Relaxed structures: Na2SrO2

In Na2SrO2, one Sr atom in 6 was replaced by Y, Ba or La. All runs used one cell of 30 atoms, in which the atoms and the lattice relaxed.

Na2SrO2 (P-3m1), relaxed in r2SCAN:
{"group": "P-3m1", "cell": {"a": 3.752, "c": 6.166}, "sites": [["Na", "2d", "1/3", "2/3", 0.3719], ["O", "2d", "1/3", "2/3", 0.7661], ["Sr", "1a", 0, 0, 0]]}

Na2SrO2 (P-3m1), relaxed in PBEsol:
{"group": "P-3m1", "cell": {"a": 3.741, "c": 6.175}, "sites": [["Na", "2d", "1/3", "2/3", 0.3698], ["O", "2d", "1/3", "2/3", 0.7693], ["Sr", "1a", 0, 0, 0]]}

Na2SrO2 (P-3m1), relaxed in r2SCAN+D3(BJ):
{"group": "P-3m1", "cell": {"a": 3.732, "c": 6.121}, "sites": [["Na", "2d", "1/3", "2/3", 0.3725], ["O", "2d", "1/3", "2/3", 0.7656], ["Sr", "1a", 0, 0, 0]]}

Y substituting for Sr in Na2SrO2 (P-3m1), 1 in 6, relaxed in r2SCAN:
{"group": "P-31m", "cell": {"a": 6.467, "c": 12.54}, "sites": [["Na", "6k", 0, 0.33, 0.6829], ["Na", "6k", 0, 0.3388, 0.1857], ["O", "6k", 0, 0.3073, 0.8956], ["O", "6k", 0, 0.3338, 0.3835], ["Sr", "1b", 0, 0, 0.5], ["Sr", "2c", "1/3", "2/3", 0], ["Sr", "2d", "1/3", "2/3", 0.5], ["Y", "1a", 0, 0, 0]]}

Y substituting for Sr in Na2SrO2 (P-3m1), 1 in 6, relaxed in PBEsol:
{"group": "P-31m", "cell": {"a": 6.423, "c": 12.756}, "sites": [["Na", "6k", 0, 0.3306, 0.6794], ["Na", "6k", 0, 0.3382, 0.1834], ["O", "6k", 0, 0.3079, 0.8984], ["O", "6k", 0, 0.3338, 0.3865], ["Sr", "1b", 0, 0, 0.5], ["Sr", "2c", "1/3", "2/3", 0], ["Sr", "2d", "1/3", "2/3", 0.5], ["Y", "1a", 0, 0, 0]]}

Y substituting for Sr in Na2SrO2 (P-3m1), 1 in 6, relaxed in r2SCAN+D3(BJ):
{"group": "P-31m", "cell": {"a": 6.44, "c": 12.387}, "sites": [["Na", "6k", 0, 0.3295, 0.6843], ["Na", "6k", 0, 0.3401, 0.1864], ["O", "6k", 0, 0.3076, 0.8947], ["O", "6k", 0, 0.3339, 0.3828], ["Sr", "1b", 0, 0, 0.5], ["Sr", "2c", "1/3", "2/3", 0], ["Sr", "2d", "1/3", "2/3", 0.5], ["Y", "1a", 0, 0, 0]]}

Y substituting for Sr in Na2SrO2 (P-3m1), 1 in 6, relaxed in HSE06:
{"group": "P-31m", "cell": {"a": 6.453, "c": 12.674}, "sites": [["Na", "6k", 0, 0.3305, 0.681], ["Na", "6k", 0, 0.3377, 0.1847], ["O", "6k", 0, 0.3069, 0.8968], ["O", "6k", 0, 0.3337, 0.3846], ["Sr", "1b", 0, 0, 0.5], ["Sr", "2c", "1/3", "2/3", 0], ["Sr", "2d", "1/3", "2/3", 0.5], ["Y", "1a", 0, 0, 0]]}

Ba substituting for Sr in Na2SrO2 (P-3m1), 1 in 6, relaxed in r2SCAN:
{"group": "P-31m", "cell": {"a": 6.549, "c": 12.386}, "sites": [["Ba", "1a", 0, 0, 0], ["Na", "6k", 0, 0.3322, 0.1891], ["Na", "6k", 0, 0.3353, 0.6839], ["O", "6k", 0, 0.3327, 0.3844], ["O", "6k", 0, 0.3427, 0.8793], ["Sr", "1b", 0, 0, 0.5], ["Sr", "2c", "1/3", "2/3", 0], ["Sr", "2d", "1/3", "2/3", 0.5]]}

Ba substituting for Sr in Na2SrO2 (P-3m1), 1 in 6, relaxed in PBEsol:
{"group": "P-31m", "cell": {"a": 6.528, "c": 12.391}, "sites": [["Ba", "1a", 0, 0, 0], ["Na", "6k", 0, 0.3324, 0.188], ["Na", "6k", 0, 0.3351, 0.683], ["O", "6k", 0, 0.3327, 0.3859], ["O", "6k", 0, 0.3422, 0.8811], ["Sr", "1b", 0, 0, 0.5], ["Sr", "2c", "1/3", "2/3", 0], ["Sr", "2d", "1/3", "2/3", 0.5]]}

Ba substituting for Sr in Na2SrO2 (P-3m1), 1 in 6, relaxed in r2SCAN+D3(BJ):
{"group": "P-31m", "cell": {"a": 6.514, "c": 12.297}, "sites": [["Ba", "1a", 0, 0, 0], ["Na", "6k", 0, 0.3318, 0.1895], ["Na", "6k", 0, 0.3355, 0.6841], ["O", "6k", 0, 0.3326, 0.3842], ["O", "6k", 0, 0.3429, 0.879], ["Sr", "1b", 0, 0, 0.5], ["Sr", "2c", "1/3", "2/3", 0], ["Sr", "2d", "1/3", "2/3", 0.5]]}

Ba substituting for Sr in Na2SrO2 (P-3m1), 1 in 6, relaxed in HSE06:
{"group": "P-31m", "cell": {"a": 6.546, "c": 12.411}, "sites": [["Ba", "1a", 0, 0, 0], ["Na", "6k", 0, 0.3328, 0.1888], ["Na", "6k", 0, 0.335, 0.6837], ["O", "6k", 0, 0.3327, 0.3846], ["O", "6k", 0, 0.3422, 0.8798], ["Sr", "1b", 0, 0, 0.5], ["Sr", "2c", "1/3", "2/3", 0], ["Sr", "2d", "1/3", "2/3", 0.5]]}

La substituting for Sr in Na2SrO2 (P-3m1), 1 in 6, spin-polarized, relaxed in r2SCAN (doubtful):
{"group": "P-31m", "cell": {"a": 6.53, "c": 12.564}, "sites": [["La", "1a", 0, 0, 0], ["Na", "6k", 0, 0.3302, 0.6808], ["Na", "6k", 0, 0.3409, 0.1894], ["O", "6k", 0, 0.3201, 0.8911], ["O", "6k", 0, 0.3338, 0.3845], ["Sr", "1b", 0, 0, 0.5], ["Sr", "2c", "1/3", "2/3", 0], ["Sr", "2d", "1/3", "2/3", 0.5]]}

La substituting for Sr in Na2SrO2 (P-3m1), 1 in 6, spin-polarized, relaxed in PBEsol:
{"group": "P-31m", "cell": {"a": 6.493, "c": 12.688}, "sites": [["La", "1a", 0, 0, 0], ["Na", "6k", 0, 0.3304, 0.6783], ["Na", "6k", 0, 0.3405, 0.1876], ["O", "6k", 0, 0.3199, 0.8936], ["O", "6k", 0, 0.3339, 0.3867], ["Sr", "1b", 0, 0, 0.5], ["Sr", "2c", "1/3", "2/3", 0], ["Sr", "2d", "1/3", "2/3", 0.5]]}

La substituting for Sr in Na2SrO2 (P-3m1), 1 in 6, spin-polarized, relaxed in r2SCAN+D3(BJ):
{"group": "P-31m", "cell": {"a": 6.503, "c": 12.416}, "sites": [["La", "1a", 0, 0, 0], ["Na", "6k", 0, 0.3299, 0.6821], ["Na", "6k", 0, 0.3415, 0.1899], ["O", "6k", 0, 0.3203, 0.8901], ["O", "6k", 0, 0.3339, 0.3841], ["Sr", "1b", 0, 0, 0.5], ["Sr", "2c", "1/3", "2/3", 0], ["Sr", "2d", "1/3", "2/3", 0.5]]}
